Relaxed structures: R-3m Sb(01-15) on Pnma Nb2C(100)

5 cells of Sb(01-15) on 10 of Nb2C(100), with [31-4-1] along [001]; the film is strained by +1.7% and −4.7% in the plane and +0.6% along its normal. The learned potential PET-MAD placed the film on the substrate, for up to three pairs of terminations. DFT then relaxed up to 6 Å on each side of the interface, with the rest of the substrate held and the rest of the film rigid, and the same atoms of each slab alone.

The interface (60 C, 120 Nb and 60 Sb atoms), relaxed in r2SCAN+rVV10:
240
Lattice="0 9.9283 0 -15.4394 -4.9641 0 0 0 40.32" pbc="T T F"
Nb -14.664 -1.325 6.78
Nb -11.577 -1.325 6.78
Nb -8.489 -1.325 6.78
Nb -5.401 -1.325 6.78
Nb -14.664 3.639 6.78
Nb -11.577 3.639 6.78
Nb -8.489 3.639 6.78
Nb -5.401 3.639 6.78
Nb -2.313 3.639 6.78
Nb -2.313 8.603 6.78
C -13.123 -0.051 7.363
C -10.035 -0.051 7.363
C -6.947 -0.051 7.363
C -3.859 -0.051 7.363
C -0.771 -0.051 7.363
C -13.123 4.913 7.363
C -10.035 4.913 7.363
C -6.947 4.913 7.363
C -3.859 4.913 7.363
C -0.771 4.913 7.363
Nb -14.667 -3.779 8.236
Nb -14.667 1.185 8.236
Nb -11.58 1.185 8.236
Nb -8.492 1.185 8.236
Nb -5.404 1.185 8.236
Nb -2.316 1.185 8.236
Nb -11.58 6.149 8.236
Nb -8.492 6.149 8.236
Nb -5.404 6.149 8.236
Nb -2.316 6.149 8.236
Nb -13.123 -1.258 9.324
Nb -10.035 -1.258 9.324
Nb -6.947 -1.258 9.324
Nb -13.123 3.706 9.324
Nb -10.035 3.706 9.324
Nb -6.947 3.706 9.324
Nb -3.86 3.706 9.324
Nb -0.772 3.706 9.324
Nb -3.86 8.671 9.324
Nb -0.772 8.671 9.324
C -14.668 0.061 10.12
C -11.581 0.061 10.12
C -8.493 0.061 10.12
C -5.405 0.061 10.12
C -2.317 0.061 10.12
C -14.668 5.025 10.12
C -11.581 5.025 10.12
C -8.493 5.025 10.12
C -5.405 5.025 10.12
C -2.317 5.025 10.12
Nb -13.124 -3.644 10.98
Nb -13.124 1.32 10.98
Nb -10.036 1.32 10.98
Nb -6.948 1.32 10.98
Nb -3.86 1.32 10.98
Nb -0.772 1.32 10.98
Nb -10.036 6.284 10.98
Nb -6.948 6.284 10.98
Nb -3.86 6.284 10.98
Nb -0.772 6.284 10.98
Nb -14.667 -1.162 12.002
Nb -11.579 -1.162 12.002
Nb -8.492 -1.162 12.002
Nb -5.404 -1.162 12.002
Nb -14.667 3.802 12.002
Nb -11.579 3.802 12.002
Nb -8.492 3.802 12.002
Nb -5.404 3.802 12.002
Nb -2.316 3.802 12.002
Nb -2.316 8.766 12.002
C -13.123 -2.431 12.869
C -10.036 -2.431 12.869
C -13.123 2.533 12.869
C -10.036 2.533 12.869
C -6.948 2.533 12.869
C -3.86 2.533 12.869
C -0.772 2.533 12.869
C -6.948 7.497 12.869
C -3.86 7.497 12.869
C -0.772 7.497 12.869
Nb -14.667 -3.706 13.726
Nb -11.579 -3.706 13.726
Nb -14.667 1.258 13.726
Nb -11.579 1.258 13.726
Nb -8.492 1.258 13.726
Nb -5.404 1.258 13.726
Nb -2.316 1.258 13.726
Nb -8.492 6.222 13.726
Nb -5.404 6.223 13.726
Nb -2.316 6.223 13.726
Nb -13.123 -1.258 14.733
Nb -10.036 -1.258 14.733
Nb -6.948 -1.258 14.733
Nb -13.123 3.706 14.733
Nb -10.036 3.706 14.733
Nb -6.948 3.706 14.733
Nb -3.86 3.706 14.733
Nb -0.772 3.706 14.733
Nb -3.86 8.67 14.733
Nb -0.772 8.67 14.733
C -14.667 -2.533 15.59
C -11.579 -2.533 15.59
C -8.492 -2.533 15.59
C -14.667 2.431 15.59
C -11.579 2.431 15.59
C -8.492 2.431 15.59
C -5.404 2.431 15.59
C -2.316 2.431 15.59
C -5.404 7.395 15.59
C -2.316 7.395 15.59
Nb -13.123 -3.802 16.456
Nb -13.123 1.162 16.456
Nb -10.036 1.162 16.456
Nb -6.948 1.162 16.456
Nb -3.86 1.162 16.456
Nb -0.772 1.162 16.456
Nb -10.036 6.126 16.456
Nb -6.948 6.126 16.456
Nb -3.86 6.126 16.456
Nb -0.772 6.126 16.456
Nb -14.668 -1.312 17.491
Nb -11.586 -1.316 17.485
Nb -8.487 -1.312 17.481
Nb -5.406 -1.316 17.488
Nb -14.661 3.65 17.485
Nb -11.566 3.648 17.497
Nb -5.403 3.642 17.494
Nb -2.311 3.647 17.484
Nb -8.495 3.652 17.497
Nb -2.322 8.61 17.479
C -10.035 -0.026 18.336
C -0.768 -0.034 18.337
C -3.859 4.913 18.347
C -13.124 -0.054 18.36
C -6.951 -0.051 18.357
C -3.864 -0.06 18.361
C -13.117 4.919 18.356
C -10.03 4.911 18.378
C -6.943 4.912 18.361
C -0.771 4.902 18.372
Nb -14.654 -3.706 19.165
Nb -11.566 -3.713 19.184
Nb -5.411 1.249 19.174
Nb -14.669 1.251 19.178
Nb -11.601 1.259 19.173
Nb -8.476 1.265 19.172
Nb -2.33 1.252 19.167
Nb -8.487 6.223 19.187
Nb -5.404 6.215 19.165
Nb -2.308 6.211 19.169
Nb -13.153 -1.215 20.244
Nb -10.033 -1.165 20.194
Nb -6.926 -1.207 20.226
Nb -3.859 -1.216 20.245
Nb -13.067 3.779 20.227
Nb -6.975 3.764 20.239
Nb -3.816 3.764 20.235
Nb -0.792 8.754 20.201
Nb -10.031 3.779 20.299
Nb -0.776 3.758 20.257
C -2.34 0.045 21.03
C -11.564 0.08 20.988
C -8.497 0.098 20.999
C -5.397 5.035 20.962
C -14.676 5.068 20.975
C -14.688 0.032 21.071
C -5.389 0.033 21.072
C -11.557 5.043 21.137
C -8.483 5.031 21.086
C -2.305 5.035 21.092
Nb -3.887 1.264 21.848
Nb -10.01 6.351 21.822
Nb -10.041 1.303 21.881
Nb -0.802 1.251 21.897
Nb -3.866 6.212 21.88
Nb -0.79 6.274 21.865
Nb -13.131 -3.76 21.988
Nb -13.117 1.177 21.975
Nb -6.929 1.191 22.009
Nb -6.894 6.16 22.003
Sb -14.652 3.617 22.789
Sb -8.276 -1.34 22.922
Sb -5.385 3.659 22.898
Sb -11.819 -1.405 22.984
Sb -2.367 7.71 23.783
Sb -8.519 2.508 23.982
Sb -14.75 -2.57 24.087
Sb -14.864 0.309 24.143
Sb -11.697 2.24 24.111
Sb -5.393 7.491 24.063
Sb -8.606 5.348 24.178
Sb -2.383 0.751 24.331
Sb -5.379 0.684 24.556
Sb -11.953 4.963 24.923
Sb -2.603 3.686 25.528
Sb -5.368 3.409 26.045
Sb -14.638 4.265 26.006
Sb -11.35 -1.711 26.159
Sb -8.585 -1.405 26.156
Sb -2.265 6.523 26.395
Sb -11.594 1.059 26.777
Sb -14.64 1.344 26.783
Sb -8.75 1.974 26.809
Sb -5.166 6.64 26.896
Sb -8.154 5.768 26.965
Sb -14.505 -2.757 27.126
Sb -2.309 -0.337 27.468
Sb -10.585 4.185 27.453
Sb -5.088 -0.505 27.852
Sb -1.754 2.515 28.013
Sb -11.113 -3.256 29.35
Sb -8.025 -0.278 29.35
Sb -4.937 2.701 29.35
Sb -14.201 3.694 29.35
Sb -1.849 5.68 29.35
Sb -13.87 -3.448 30.15
Sb -10.782 -0.47 30.15
Sb -7.694 2.509 30.15
Sb -4.607 5.487 30.15
Sb -1.519 8.466 30.15
Sb -4.523 -1.155 31.191
Sb -13.787 -0.162 31.191
Sb -1.435 1.823 31.191
Sb -10.699 2.816 31.191
Sb -7.611 5.795 31.191
Sb -7.278 -1.341 31.918
Sb -4.191 1.637 31.918
Sb -13.454 2.63 31.918
Sb -1.103 4.616 31.918
Sb -10.366 5.609 31.918
Sb -13.415 -3.97 33.061
Sb -10.327 -0.991 33.061
Sb -7.239 1.987 33.061
Sb -4.151 4.966 33.061
Sb -1.063 7.944 33.061
Sb -13.111 -1.195 33.77
Sb -0.759 0.791 33.77
Sb -10.023 1.784 33.77
Sb -6.935 4.762 33.77
Sb -3.847 7.741 33.77

The slab of Pnma Nb2C(100) alone (60 C and 120 Nb atoms), relaxed in r2SCAN+rVV10:
180
Lattice="0 9.9283 0 -15.4394 -4.9641 0 0 0 28" pbc="T T F"
Nb -14.664 -1.325 6.548
Nb -11.577 -1.325 6.548
Nb -8.489 -1.325 6.548
Nb -5.401 -1.325 6.548
Nb -14.664 3.639 6.548
Nb -11.577 3.639 6.548
Nb -8.489 3.639 6.548
Nb -5.401 3.639 6.548
Nb -2.313 3.639 6.548
Nb -2.313 8.603 6.548
C -13.123 -0.051 7.131
C -10.035 -0.051 7.131
C -6.947 -0.051 7.131
C -3.859 -0.051 7.131
C -0.771 -0.051 7.131
C -13.123 4.913 7.131
C -10.035 4.913 7.131
C -6.947 4.913 7.131
C -3.859 4.913 7.131
C -0.771 4.913 7.131
Nb -14.667 -3.779 8.004
Nb -14.667 1.185 8.004
Nb -11.58 1.185 8.004
Nb -8.492 1.185 8.004
Nb -5.404 1.185 8.004
Nb -2.316 1.185 8.004
Nb -11.58 6.149 8.004
Nb -8.492 6.149 8.004
Nb -5.404 6.149 8.004
Nb -2.316 6.149 8.004
Nb -13.123 -1.258 9.091
Nb -10.035 -1.258 9.091
Nb -6.947 -1.258 9.091
Nb -13.123 3.706 9.091
Nb -10.035 3.706 9.091
Nb -6.947 3.706 9.091
Nb -3.86 3.706 9.091
Nb -0.772 3.706 9.091
Nb -3.86 8.671 9.091
Nb -0.772 8.671 9.091
C -14.668 0.061 9.888
C -11.581 0.061 9.888
C -8.493 0.061 9.888
C -5.405 0.061 9.888
C -2.317 0.061 9.888
C -14.668 5.025 9.888
C -11.581 5.025 9.888
C -8.493 5.025 9.888
C -5.405 5.025 9.888
C -2.317 5.025 9.888
Nb -13.124 -3.644 10.747
Nb -13.124 1.32 10.747
Nb -10.036 1.32 10.747
Nb -6.948 1.32 10.747
Nb -3.86 1.32 10.747
Nb -0.772 1.32 10.747
Nb -10.036 6.284 10.747
Nb -6.948 6.284 10.747
Nb -3.86 6.284 10.747
Nb -0.772 6.284 10.747
Nb -14.667 -1.162 11.77
Nb -11.579 -1.162 11.77
Nb -8.492 -1.162 11.77
Nb -5.404 -1.162 11.77
Nb -14.667 3.802 11.77
Nb -11.579 3.802 11.77
Nb -8.492 3.802 11.77
Nb -5.404 3.802 11.77
Nb -2.316 3.802 11.77
Nb -2.316 8.766 11.77
C -13.123 -2.431 12.636
C -10.036 -2.431 12.636
C -13.123 2.533 12.636
C -10.036 2.533 12.636
C -6.948 2.533 12.636
C -3.86 2.533 12.636
C -0.772 2.533 12.636
C -6.948 7.497 12.636
C -3.86 7.497 12.636
C -0.772 7.497 12.636
Nb -14.667 -3.706 13.494
Nb -11.579 -3.706 13.494
Nb -14.667 1.258 13.494
Nb -11.579 1.258 13.494
Nb -8.492 1.258 13.494
Nb -5.404 1.258 13.494
Nb -2.316 1.258 13.494
Nb -8.492 6.222 13.494
Nb -5.404 6.223 13.494
Nb -2.316 6.223 13.494
Nb -13.123 -1.258 14.501
Nb -10.036 -1.258 14.501
Nb -6.948 -1.258 14.501
Nb -13.123 3.706 14.501
Nb -10.036 3.706 14.501
Nb -6.948 3.706 14.501
Nb -3.86 3.706 14.501
Nb -0.772 3.706 14.501
Nb -3.86 8.67 14.501
Nb -0.772 8.67 14.501
C -14.667 -2.533 15.358
C -11.579 -2.533 15.358
C -8.492 -2.533 15.358
C -14.667 2.431 15.358
C -11.579 2.431 15.358
C -8.492 2.431 15.358
C -5.404 2.431 15.358
C -2.316 2.431 15.358
C -5.404 7.395 15.358
C -2.316 7.395 15.358
Nb -13.123 -3.802 16.224
Nb -13.123 1.162 16.224
Nb -10.036 1.162 16.224
Nb -6.948 1.162 16.224
Nb -3.86 1.162 16.224
Nb -0.772 1.162 16.224
Nb -10.036 6.126 16.224
Nb -6.948 6.126 16.224
Nb -3.86 6.126 16.224
Nb -0.772 6.126 16.224
Nb -14.668 -1.32 17.255
Nb -11.58 -1.32 17.255
Nb -8.492 -1.32 17.255
Nb -5.404 -1.32 17.255
Nb -14.667 3.644 17.255
Nb -11.579 3.644 17.255
Nb -8.492 3.644 17.255
Nb -5.404 3.644 17.255
Nb -2.316 3.644 17.255
Nb -2.316 8.608 17.255
C -13.123 -0.055 18.116
C -10.035 -0.055 18.116
C -6.948 -0.055 18.116
C -3.86 -0.055 18.116
C -0.772 -0.055 18.116
C -13.123 4.909 18.116
C -10.035 4.909 18.116
C -6.948 4.909 18.116
C -3.86 4.909 18.116
C -0.772 4.909 18.116
Nb -14.667 -3.706 18.936
Nb -11.579 -3.706 18.936
Nb -14.667 1.258 18.936
Nb -11.579 1.258 18.936
Nb -8.492 1.258 18.936
Nb -5.404 1.258 18.936
Nb -2.316 1.258 18.936
Nb -8.492 6.222 18.936
Nb -5.404 6.223 18.936
Nb -2.316 6.223 18.936
Nb -13.124 -1.156 20.022
Nb -10.036 -1.156 20.022
Nb -6.948 -1.156 20.022
Nb -3.86 -1.155 20.022
Nb -13.124 3.808 20.022
Nb -10.036 3.808 20.022
Nb -6.948 3.808 20.022
Nb -3.86 3.809 20.022
Nb -0.772 3.809 20.022
Nb -0.772 8.773 20.022
C -14.667 0.08 20.916
C -11.579 0.08 20.916
C -8.491 0.08 20.916
C -5.403 0.08 20.916
C -2.315 0.08 20.916
C -14.667 5.044 20.916
C -11.579 5.044 20.916
C -8.491 5.044 20.916
C -5.403 5.044 20.916
C -2.316 5.044 20.916
Nb -13.122 -3.607 21.496
Nb -13.123 1.357 21.496
Nb -10.035 1.357 21.496
Nb -6.947 1.357 21.496
Nb -3.859 1.358 21.496
Nb -0.771 1.357 21.496
Nb -10.035 6.321 21.496
Nb -6.947 6.321 21.496
Nb -3.859 6.322 21.496
Nb -0.771 6.322 21.496

The strained slab of R-3m Sb(01-15) alone (60 Sb atoms), relaxed in r2SCAN+rVV10:
60
Lattice="0 9.9283 0 -15.4394 -4.9641 0 0 0 24" pbc="T T F"
Sb -15.225 -4.4 6.876
Sb -12.135 -1.422 6.875
Sb -9.047 1.556 6.873
Sb -5.962 4.533 6.873
Sb -2.875 7.513 6.875
Sb -14.912 -1.633 7.6
Sb -2.563 0.352 7.601
Sb -11.823 1.346 7.6
Sb -8.738 4.324 7.6
Sb -5.652 7.301 7.6
Sb -8.721 -2.245 8.717
Sb -5.634 0.733 8.717
Sb -14.895 1.725 8.718
Sb -2.544 3.712 8.718
Sb -11.808 4.705 8.718
Sb -11.454 -2.454 9.467
Sb -8.366 0.524 9.466
Sb -5.278 3.503 9.466
Sb -14.541 4.496 9.466
Sb -2.189 6.482 9.467
Sb -14.463 -2.174 10.496
Sb -2.11 -0.188 10.497
Sb -11.375 0.805 10.496
Sb -8.287 3.783 10.496
Sb -5.198 6.761 10.496
Sb -4.884 -0.38 11.256
Sb -14.147 0.613 11.257
Sb -1.796 2.599 11.257
Sb -11.06 3.592 11.256
Sb -7.972 6.57 11.256
Sb -10.986 -3.215 12.697
Sb -7.898 -0.237 12.697
Sb -4.81 2.742 12.697
Sb -14.073 3.735 12.697
Sb -1.722 5.72 12.697
Sb -13.743 -3.408 13.496
Sb -10.655 -0.429 13.496
Sb -7.567 2.549 13.496
Sb -4.479 5.528 13.496
Sb -1.391 8.506 13.496
Sb -4.396 -1.114 14.537
Sb -13.66 -0.121 14.537
Sb -1.308 1.864 14.537
Sb -10.572 2.857 14.537
Sb -7.484 5.835 14.537
Sb -7.151 -1.301 15.265
Sb -4.063 1.678 15.265
Sb -13.327 2.671 15.265
Sb -0.975 4.656 15.265
Sb -10.239 5.649 15.265
Sb -13.287 -3.929 16.408
Sb -10.199 -0.951 16.408
Sb -7.111 2.028 16.408
Sb -4.024 5.006 16.408
Sb -0.936 7.985 16.408
Sb -12.983 -1.154 17.117
Sb -0.632 0.832 17.117
Sb -9.896 1.824 17.117
Sb -6.808 4.803 17.117
Sb -3.72 7.781 17.117

The interface (60 C, 120 Nb and 60 Sb atoms), relaxed in r2SCAN+rVV10:
240
Lattice="0 9.9283 0 -15.4394 -4.9641 0 0 0 40.32" pbc="T T F"
Nb -13.121 -1.301 6.849
Nb -10.033 -1.301 6.849
Nb -6.945 -1.301 6.849
Nb -13.121 3.663 6.849
Nb -10.033 3.663 6.849
Nb -6.945 3.663 6.849
Nb -3.857 3.663 6.849
Nb -0.769 3.663 6.849
Nb -3.857 8.627 6.849
Nb -0.769 8.627 6.849
C -14.663 -2.563 7.424
C -11.575 -2.563 7.424
C -8.487 -2.563 7.424
C -14.663 2.401 7.424
C -11.575 2.401 7.424
C -8.487 2.401 7.424
C -5.4 2.401 7.424
C -2.312 2.401 7.424
C -5.4 7.365 7.424
C -2.312 7.365 7.424
Nb -13.119 -3.838 8.29
Nb -13.119 1.126 8.29
Nb -10.031 1.126 8.29
Nb -6.944 1.126 8.29
Nb -3.856 1.126 8.29
Nb -0.768 1.126 8.29
Nb -10.031 6.09 8.29
Nb -6.944 6.09 8.29
Nb -3.856 6.09 8.29
Nb -0.768 6.09 8.29
Nb -14.665 -1.302 9.388
Nb -11.577 -1.302 9.388
Nb -8.489 -1.302 9.388
Nb -5.401 -1.302 9.388
Nb -14.665 3.662 9.388
Nb -11.577 3.662 9.388
Nb -8.489 3.662 9.388
Nb -5.401 3.662 9.388
Nb -2.313 3.662 9.388
Nb -2.313 8.627 9.388
C -13.123 -0.019 10.212
C -10.035 -0.019 10.212
C -6.947 -0.019 10.212
C -3.859 -0.019 10.212
C -0.771 -0.019 10.212
C -13.123 4.945 10.212
C -10.035 4.945 10.212
C -6.947 4.945 10.212
C -3.859 4.945 10.212
C -0.771 4.945 10.212
Nb -14.668 -3.726 11.042
Nb -14.668 1.238 11.042
Nb -11.58 1.238 11.042
Nb -8.492 1.238 11.042
Nb -5.404 1.238 11.042
Nb -2.316 1.238 11.042
Nb -11.58 6.202 11.042
Nb -8.492 6.202 11.042
Nb -5.404 6.202 11.042
Nb -2.316 6.202 11.042
Nb -13.123 -1.224 12.06
Nb -10.036 -1.224 12.06
Nb -6.948 -1.224 12.06
Nb -3.86 -1.224 12.06
Nb -13.123 3.741 12.06
Nb -10.036 3.741 12.06
Nb -6.948 3.741 12.06
Nb -3.86 3.74 12.06
Nb -0.772 3.74 12.06
Nb -0.772 8.705 12.06
C -14.667 0.051 12.918
C -11.579 0.051 12.918
C -8.492 0.051 12.918
C -5.404 0.051 12.918
C -2.316 0.051 12.918
C -14.667 5.015 12.918
C -11.579 5.015 12.918
C -8.492 5.015 12.918
C -5.404 5.015 12.918
C -2.316 5.015 12.918
Nb -13.123 -3.644 13.784
Nb -13.123 1.32 13.784
Nb -10.036 1.32 13.784
Nb -6.948 1.32 13.784
Nb -3.86 1.32 13.784
Nb -0.772 1.32 13.784
Nb -10.036 6.284 13.784
Nb -6.948 6.284 13.784
Nb -3.86 6.284 13.784
Nb -0.772 6.284 13.784
Nb -14.667 -1.162 14.805
Nb -11.579 -1.162 14.805
Nb -8.492 -1.162 14.805
Nb -5.404 -1.162 14.805
Nb -14.667 3.802 14.805
Nb -11.579 3.802 14.805
Nb -8.492 3.802 14.805
Nb -5.404 3.802 14.805
Nb -2.316 3.802 14.805
Nb -2.316 8.766 14.805
C -13.123 -2.431 15.671
C -10.036 -2.431 15.671
C -13.123 2.533 15.671
C -10.036 2.533 15.671
C -6.948 2.533 15.671
C -3.86 2.533 15.671
C -0.772 2.533 15.671
C -6.948 7.497 15.671
C -3.86 7.497 15.671
C -0.772 7.497 15.671
Nb -14.667 -3.706 16.529
Nb -11.579 -3.706 16.529
Nb -14.667 1.258 16.529
Nb -11.579 1.258 16.529
Nb -8.492 1.258 16.529
Nb -5.404 1.258 16.529
Nb -2.316 1.258 16.529
Nb -8.492 6.222 16.529
Nb -5.404 6.223 16.529
Nb -2.316 6.223 16.529
Nb -6.955 3.707 17.544
Nb -3.854 3.702 17.535
Nb -0.765 3.695 17.549
Nb -0.775 8.668 17.547
Nb -13.123 -1.28 17.55
Nb -10.039 -1.278 17.552
Nb -6.951 -1.264 17.558
Nb -13.113 3.697 17.565
Nb -10.039 3.7 17.571
Nb -3.864 8.672 17.557
C -14.659 -2.562 18.398
C -11.579 -2.569 18.403
C -8.503 -2.541 18.406
C -14.67 2.428 18.398
C -11.576 2.429 18.421
C -8.482 2.435 18.411
C -5.406 2.431 18.382
C -2.321 2.424 18.392
C -5.414 7.414 18.42
C -2.309 7.418 18.413
Nb -13.128 1.13 19.226
Nb -10.023 1.148 19.228
Nb -3.87 1.147 19.244
Nb -3.857 6.14 19.209
Nb -0.782 6.126 19.248
Nb -13.122 -3.846 19.269
Nb -0.772 1.149 19.252
Nb -6.941 1.158 19.258
Nb -10.033 6.091 19.271
Nb -6.959 6.128 19.254
Nb -14.738 -1.394 20.294
Nb -11.594 -1.401 20.304
Nb -8.429 -1.369 20.315
Nb -14.629 3.6 20.302
Nb -5.401 3.638 20.263
Nb -2.304 3.625 20.295
Nb -5.402 -1.318 20.36
Nb -11.542 3.543 20.41
Nb -8.472 3.597 20.358
Nb -2.341 8.59 20.36
C -13.137 -0.113 21.038
C -10.063 -0.117 21.035
C -3.847 4.936 21.042
C -0.777 -0.081 21.1
C -6.932 4.883 21.108
C -6.952 -0.065 21.212
C -3.856 -0.022 21.219
C -13.079 4.807 21.191
C -10.031 4.833 21.201
C -0.793 4.848 21.159
Nb -14.705 1.055 21.942
Nb -11.588 1.077 21.946
Nb -5.46 1.24 21.922
Nb -2.288 1.241 21.916
Nb -5.403 6.115 21.906
Nb -8.555 1.07 21.966
Nb -11.57 6.049 22.003
Nb -2.273 6.12 21.984
Nb -14.64 -4.013 22.101
Nb -8.475 5.978 22.077
Sb -13.389 -1.57 22.85
Sb -9.857 -1.47 22.907
Sb -3.85 3.61 22.873
Sb -0.51 8.382 23.015
Sb -4.1 8.358 23.081
Sb -7.36 3.162 23.366
Sb -10.294 2.555 23.96
Sb -0.856 2.196 24.207
Sb -13.194 1.079 24.384
Sb -6.704 6.436 24.356
Sb -13.06 -3.884 24.749
Sb -1.04 5.293 24.656
Sb -10.1 5.684 24.744
Sb -7.292 -0.825 25.434
Sb -4.168 1.837 25.498
Sb -10.038 -1.414 26.018
Sb -13.462 3.41 25.968
Sb -0.801 7.952 26.107
Sb -3.637 4.61 26.178
Sb -6.909 2.067 26.273
Sb -0.588 1.099 27.012
Sb -9.961 1.84 26.979
Sb -6.8 5.013 27.145
Sb -13.073 -1.023 27.212
Sb -3.729 7.881 27.257
Sb -9.631 4.648 27.711
Sb -0.387 3.87 27.92
Sb -6.486 -2 27.978
Sb -3.295 0.732 27.987
Sb -12.637 1.642 28.117
Sb -9.49 -1.991 29.198
Sb -6.402 0.987 29.198
Sb -3.314 3.966 29.198
Sb -12.578 4.959 29.198
Sb -0.226 6.944 29.198
Sb -12.247 -2.184 29.997
Sb -9.159 0.795 29.997
Sb -6.072 3.773 29.997
Sb -15.335 4.766 29.997
Sb -2.984 6.752 29.997
Sb -15.252 -1.876 31.038
Sb -2.9 0.11 31.038
Sb -12.164 1.103 31.038
Sb -9.076 4.081 31.038
Sb -5.988 7.06 31.038
Sb -5.655 -0.077 31.766
Sb -14.919 0.916 31.766
Sb -2.568 2.902 31.766
Sb -11.831 3.895 31.766
Sb -8.743 6.873 31.766
Sb -11.792 -2.705 32.909
Sb -8.704 0.274 32.909
Sb -5.616 3.252 32.909
Sb -14.88 4.245 32.909
Sb -2.528 6.231 32.909
Sb -14.576 -2.909 33.618
Sb -11.488 0.07 33.618
Sb -8.4 3.048 33.618
Sb -5.312 6.027 33.618
Sb -2.224 9.005 33.618

The slab of Pnma Nb2C(100) alone (60 C and 120 Nb atoms), relaxed in r2SCAN+rVV10:
180
Lattice="0 9.9283 0 -15.4394 -4.9641 0 0 0 28" pbc="T T F"
Nb -13.121 -1.301 6.554
Nb -10.033 -1.301 6.554
Nb -6.945 -1.301 6.554
Nb -13.121 3.663 6.554
Nb -10.033 3.663 6.554
Nb -6.945 3.663 6.554
Nb -3.857 3.663 6.554
Nb -0.769 3.663 6.554
Nb -3.857 8.627 6.554
Nb -0.769 8.627 6.554
C -14.663 -2.563 7.129
C -11.575 -2.563 7.129
C -8.487 -2.563 7.129
C -14.663 2.401 7.129
C -11.575 2.401 7.129
C -8.487 2.401 7.129
C -5.4 2.401 7.129
C -2.312 2.401 7.129
C -5.4 7.365 7.129
C -2.312 7.365 7.129
Nb -13.119 -3.838 7.995
Nb -13.119 1.126 7.995
Nb -10.031 1.126 7.995
Nb -6.944 1.126 7.995
Nb -3.856 1.126 7.995
Nb -0.768 1.126 7.995
Nb -10.031 6.09 7.995
Nb -6.944 6.09 7.995
Nb -3.856 6.09 7.995
Nb -0.768 6.09 7.995
Nb -14.665 -1.302 9.093
Nb -11.577 -1.302 9.093
Nb -8.489 -1.302 9.093
Nb -5.401 -1.302 9.093
Nb -14.665 3.662 9.093
Nb -11.577 3.662 9.093
Nb -8.489 3.662 9.093
Nb -5.401 3.662 9.093
Nb -2.313 3.662 9.093
Nb -2.313 8.627 9.093
C -13.123 -0.019 9.918
C -10.035 -0.019 9.918
C -6.947 -0.019 9.918
C -3.859 -0.019 9.918
C -0.771 -0.019 9.918
C -13.123 4.945 9.918
C -10.035 4.945 9.918
C -6.947 4.945 9.918
C -3.859 4.945 9.918
C -0.771 4.945 9.918
Nb -14.668 -3.726 10.747
Nb -14.668 1.238 10.747
Nb -11.58 1.238 10.747
Nb -8.492 1.238 10.747
Nb -5.404 1.238 10.747
Nb -2.316 1.238 10.747
Nb -11.58 6.202 10.747
Nb -8.492 6.202 10.747
Nb -5.404 6.202 10.747
Nb -2.316 6.202 10.747
Nb -13.123 -1.224 11.765
Nb -10.036 -1.224 11.765
Nb -6.948 -1.224 11.765
Nb -3.86 -1.224 11.765
Nb -13.123 3.741 11.765
Nb -10.036 3.741 11.765
Nb -6.948 3.741 11.765
Nb -3.86 3.74 11.765
Nb -0.772 3.74 11.765
Nb -0.772 8.705 11.765
C -14.667 0.051 12.623
C -11.579 0.051 12.623
C -8.492 0.051 12.623
C -5.404 0.051 12.623
C -2.316 0.051 12.623
C -14.667 5.015 12.623
C -11.579 5.015 12.623
C -8.492 5.015 12.623
C -5.404 5.015 12.623
C -2.316 5.015 12.623
Nb -13.123 -3.644 13.489
Nb -13.123 1.32 13.489
Nb -10.036 1.32 13.489
Nb -6.948 1.32 13.489
Nb -3.86 1.32 13.489
Nb -0.772 1.32 13.489
Nb -10.036 6.284 13.489
Nb -6.948 6.284 13.489
Nb -3.86 6.284 13.489
Nb -0.772 6.284 13.489
Nb -14.667 -1.162 14.51
Nb -11.579 -1.162 14.51
Nb -8.492 -1.162 14.51
Nb -5.404 -1.162 14.51
Nb -14.667 3.802 14.51
Nb -11.579 3.802 14.51
Nb -8.492 3.802 14.51
Nb -5.404 3.802 14.51
Nb -2.316 3.802 14.51
Nb -2.316 8.766 14.51
C -13.123 -2.431 15.376
C -10.036 -2.431 15.376
C -13.123 2.533 15.376
C -10.036 2.533 15.376
C -6.948 2.533 15.376
C -3.86 2.533 15.376
C -0.772 2.533 15.376
C -6.948 7.497 15.376
C -3.86 7.497 15.376
C -0.772 7.497 15.376
Nb -14.667 -3.706 16.234
Nb -11.579 -3.706 16.234
Nb -14.667 1.258 16.234
Nb -11.579 1.258 16.234
Nb -8.492 1.258 16.234
Nb -5.404 1.258 16.234
Nb -2.316 1.258 16.234
Nb -8.492 6.222 16.234
Nb -5.404 6.223 16.234
Nb -2.316 6.223 16.234
Nb -13.124 -1.27 17.256
Nb -10.036 -1.27 17.256
Nb -6.948 -1.27 17.256
Nb -13.124 3.694 17.256
Nb -10.036 3.694 17.256
Nb -6.948 3.694 17.256
Nb -3.86 3.694 17.256
Nb -0.772 3.694 17.256
Nb -3.86 8.658 17.256
Nb -0.772 8.658 17.256
C -14.669 -2.53 18.109
C -11.581 -2.53 18.109
C -8.493 -2.53 18.109
C -14.669 2.434 18.109
C -11.581 2.434 18.109
C -8.493 2.434 18.109
C -5.405 2.434 18.109
C -2.317 2.434 18.109
C -5.405 7.399 18.109
C -2.317 7.399 18.109
Nb -13.125 -3.817 18.943
Nb -13.126 1.147 18.943
Nb -10.038 1.147 18.943
Nb -6.95 1.147 18.943
Nb -3.862 1.147 18.943
Nb -0.774 1.147 18.943
Nb -10.038 6.111 18.943
Nb -6.95 6.111 18.943
Nb -3.862 6.111 18.943
Nb -0.774 6.111 18.943
Nb -14.667 -1.348 20.048
Nb -11.579 -1.348 20.047
Nb -8.492 -1.348 20.048
Nb -5.404 -1.348 20.047
Nb -14.668 3.616 20.047
Nb -11.58 3.616 20.048
Nb -8.492 3.616 20.047
Nb -5.404 3.616 20.048
Nb -2.316 3.616 20.048
Nb -2.316 8.58 20.048
C -13.126 -0.102 20.92
C -10.038 -0.102 20.92
C -6.95 -0.102 20.92
C -3.862 -0.102 20.92
C -0.775 -0.102 20.92
C -13.126 4.862 20.92
C -10.038 4.862 20.92
C -6.951 4.863 20.92
C -3.862 4.862 20.92
C -0.775 4.862 20.92
Nb -14.674 -3.79 21.518
Nb -14.674 1.175 21.517
Nb -11.585 1.174 21.518
Nb -8.498 1.175 21.517
Nb -5.41 1.174 21.518
Nb -2.322 1.174 21.517
Nb -11.586 6.139 21.517
Nb -8.498 6.138 21.518
Nb -5.41 6.139 21.517
Nb -2.322 6.138 21.518
